Relaxed structures: Pnma Cr3C2(001) on Fm-3m Cu(100)

2 cells of Cr3C2(001) on 5 of Cu(100), with [010] along [01-3]; the film is strained by +3.9% and +1.1% in the plane and −1.9% along its normal. The learned potential PET-MAD placed the film on the substrate, for up to three pairs of terminations. DFT then relaxed up to 6 Å on each side of the interface, with the rest of the substrate held and the rest of the film rigid, and the same atoms of each slab alone.

The interface (16 C, 24 Cr and 35 Cu atoms), relaxed in r2SCAN+rVV10:
75
Lattice="2.5239 5.0479 0 -5.0479 2.5239 0 0 0 35.84" pbc="T T F"
Cu -2.524 2.523 6.945
Cu 0 2.523 6.945
Cu -2.524 5.047 6.945
Cu 0 5.047 6.945
Cu -2.524 7.57 6.945
Cu -1.263 1.261 8.663
Cu -3.787 3.784 8.663
Cu -1.263 3.784 8.663
Cu 1.261 3.784 8.663
Cu -1.263 6.308 8.663
Cu 0.001 0.001 10.44
Cu -2.523 2.525 10.44
Cu 0.001 2.525 10.44
Cu -2.523 5.049 10.44
Cu 0.001 5.049 10.44
Cu -1.262 1.262 12.194
Cu -3.786 3.786 12.194
Cu -1.262 3.786 12.194
Cu 1.262 3.786 12.194
Cu -1.262 6.31 12.194
Cu -0.001 0.001 13.989
Cu -2.54 2.522 13.962
Cu 0.005 2.526 13.976
Cu 0.002 5.045 13.982
Cu -2.515 5.051 13.955
Cu -1.297 1.295 15.715
Cu -3.757 3.797 15.741
Cu -1.279 3.788 15.737
Cu 1.289 3.756 15.743
Cu -1.269 6.289 15.784
Cu -0.017 0.086 17.411
Cu -0.048 2.554 17.47
Cu 0.061 5.01 17.491
Cu -2.58 2.492 17.611
Cu -2.454 4.953 17.637
Cr -4.209 3.947 19.455
Cr 1.991 4.021 19.474
Cr -1.724 1.175 19.582
Cr -0.622 3.727 19.612
C -3.725 2.15 19.93
C -2.451 4.69 19.886
C -0.599 2.175 20.857
C 0.611 4.71 20.862
Cr -2.427 3.082 21.124
Cr -1.171 5.63 21.097
Cr -0.037 0.297 21.475
Cr 1.229 2.831 21.465
C -2.907 1.747 22.667
C -1.66 4.272 22.665
Cr -0.873 2.303 22.907
Cr 0.374 4.829 22.906
Cr -3.408 3.571 23.392
Cr -2.14 6.09 23.391
C -0.387 0.479 23.629
C 0.878 3.007 23.63
Cr -2.56 1.569 24.817
Cr -1.298 4.093 24.817
Cr 0.032 1.85 25.162
Cr 1.294 4.374 25.162
C -3.16 3.446 25.412
C -1.898 5.97 25.412
C -1.111 0.843 26.49
C 0.151 3.367 26.49
Cr -4.316 2.445 26.764
Cr -3.054 4.968 26.764
Cr -1.757 2.745 26.892
Cr -0.495 5.268 26.892
C -4.014 3.873 28.341
C -2.752 6.397 28.341
Cr -0.982 0.777 28.472
Cr 0.28 3.301 28.472
Cr -3.361 1.966 28.792
Cr -2.099 4.49 28.792
C -1.493 2.609 28.972
C -0.231 5.133 28.972

The strained slab of Pnma Cr3C2(001) alone (16 C and 24 Cr atoms), relaxed in r2SCAN+rVV10:
40
Lattice="2.5239 5.0479 0 -5.0479 2.5239 0 0 0 23.04" pbc="T T F"
Cr -4.264 3.994 6.779
Cr -3.002 6.518 6.779
Cr -1.748 1.158 6.951
Cr -0.486 3.682 6.951
C -3.696 2.132 7.173
C -2.434 4.656 7.173
C -0.594 2.158 8.163
C 0.668 4.682 8.163
Cr -2.41 3.066 8.378
Cr -1.148 5.59 8.378
Cr 0.013 0.277 8.744
Cr 1.275 2.801 8.744
C -2.89 1.729 9.946
C -1.628 4.253 9.946
Cr -0.854 2.289 10.201
Cr 0.408 4.812 10.201
Cr -3.369 3.546 10.678
Cr -2.107 6.07 10.678
C -0.352 0.46 10.908
C 0.91 2.984 10.908
Cr -2.534 1.551 12.1
Cr -1.272 4.075 12.1
Cr 0.058 1.832 12.446
Cr 1.32 4.356 12.446
C -3.134 3.429 12.695
C -1.872 5.953 12.695
C -1.085 0.825 13.774
C 0.177 3.349 13.774
Cr -4.291 2.427 14.047
Cr -3.029 4.951 14.047
Cr -1.732 2.727 14.175
Cr -0.47 5.251 14.175
C -3.989 3.855 15.624
C -2.727 6.379 15.624
Cr -0.956 0.759 15.755
Cr 0.306 3.283 15.755
Cr -3.335 1.948 16.076
Cr -2.073 4.472 16.076
C -1.468 2.591 16.255
C -0.206 5.115 16.255

The interface (16 C, 24 Cr and 35 Cu atoms), relaxed in r2SCAN+rVV10:
75
Lattice="2.5239 5.0479 0 -5.0479 2.5239 0 0 0 35.84" pbc="T T F"
Cu -2.524 2.523 6.939
Cu 0 2.523 6.939
Cu -2.524 5.047 6.939
Cu 0 5.047 6.939
Cu -2.524 7.57 6.939
Cu -1.263 1.261 8.657
Cu -3.787 3.784 8.657
Cu -1.263 3.784 8.657
Cu 1.261 3.784 8.657
Cu -1.263 6.308 8.657
Cu 0.001 0.001 10.434
Cu -2.523 2.525 10.434
Cu 0.001 2.525 10.434
Cu -2.523 5.049 10.434
Cu 0.001 5.049 10.434
Cu -1.262 1.262 12.188
Cu -3.786 3.786 12.188
Cu -1.262 3.786 12.188
Cu 1.262 3.786 12.188
Cu -1.262 6.31 12.188
Cu -5.047 2.523 13.948
Cu -2.523 2.514 13.969
Cu 0.012 2.53 13.961
Cu -2.529 5.042 13.973
Cu -0.009 5.061 13.971
Cu -1.224 1.261 15.738
Cu -3.794 3.764 15.739
Cu -1.253 3.768 15.724
Cu 1.259 3.823 15.738
Cu -1.296 6.319 15.751
Cu -2.558 4.976 17.443
Cu -2.438 2.445 17.479
Cu -0.08 5.083 17.495
Cu -0.02 0.058 17.588
Cu 0.06 2.624 17.553
C 1.257 2.767 19.385
C 0.015 0.229 19.552
Cr -3.17 3.452 19.561
Cr -1.819 5.934 19.57
Cr -0.589 2.075 19.934
Cr 0.724 4.576 19.904
C -2.529 1.53 20.174
C -1.309 4.056 20.225
Cr -4.799 2.645 21.532
Cr -3.533 5.167 21.495
Cr -2.215 2.937 21.694
Cr -0.942 5.446 21.695
C -0.354 2.002 21.967
C 0.913 4.516 21.961
C -3.382 1.938 23.024
C -2.122 4.463 23.024
Cr -1.517 1.001 23.294
Cr -0.255 3.529 23.293
Cr -3.985 3.822 23.582
Cr -2.721 6.337 23.582
C -1.099 2.373 24.814
C 0.164 4.897 24.814
Cr -3.181 1.836 25.034
Cr -1.919 4.36 25.034
Cr -0.569 0.529 25.517
Cr 0.693 3.053 25.517
C -3.607 3.625 25.787
C -2.345 6.149 25.787
Cr -1.493 2.571 26.949
Cr -0.231 5.095 26.949
Cr -4.087 2.29 27.397
Cr -2.825 4.814 27.397
C -0.857 0.674 27.528
C 0.405 3.198 27.528
C -2.803 3.224 28.558
C -1.541 5.748 28.558
Cr 0.26 1.693 28.786
Cr 1.522 4.217 28.786
Cr -2.23 1.356 28.932
Cr -0.968 3.88 28.932

The strained slab of Pnma Cr3C2(001) alone (16 C and 24 Cr atoms), relaxed in r2SCAN+rVV10:
40
Lattice="2.5239 5.0479 0 -5.0479 2.5239 0 0 0 23.04" pbc="T T F"
C 0.054 0.219 6.826
C 1.316 2.743 6.826
Cr -3.147 3.398 6.961
Cr -1.885 5.922 6.961
Cr -0.475 2.061 7.289
Cr 0.787 4.585 7.289
C -1.218 4.01 7.45
C -2.48 1.486 7.45
Cr -4.768 2.63 8.863
Cr -3.506 5.154 8.863
Cr -2.191 2.92 8.997
Cr -0.929 5.444 8.997
C -0.34 1.994 9.286
C 0.921 4.518 9.285
C -3.347 1.92 10.341
C -2.086 4.444 10.341
Cr -1.489 0.991 10.611
Cr -0.227 3.515 10.611
Cr -3.947 3.798 10.922
Cr -2.686 6.322 10.922
C -1.06 2.355 12.137
C 0.202 4.879 12.137
Cr -3.143 1.818 12.357
Cr -1.881 4.342 12.357
Cr -0.53 0.511 12.84
Cr 0.732 3.035 12.84
C -3.569 3.607 13.11
C -2.307 6.131 13.11
Cr -1.454 2.553 14.271
Cr -0.192 5.077 14.271
Cr -4.048 2.272 14.719
Cr -2.786 4.796 14.719
C -0.818 0.656 14.85
C 0.444 3.18 14.85
C -2.765 3.206 15.88
C -1.503 5.73 15.88
Cr 0.298 1.675 16.108
Cr 1.56 4.199 16.108
Cr -2.192 1.338 16.255
Cr -0.93 3.862 16.255
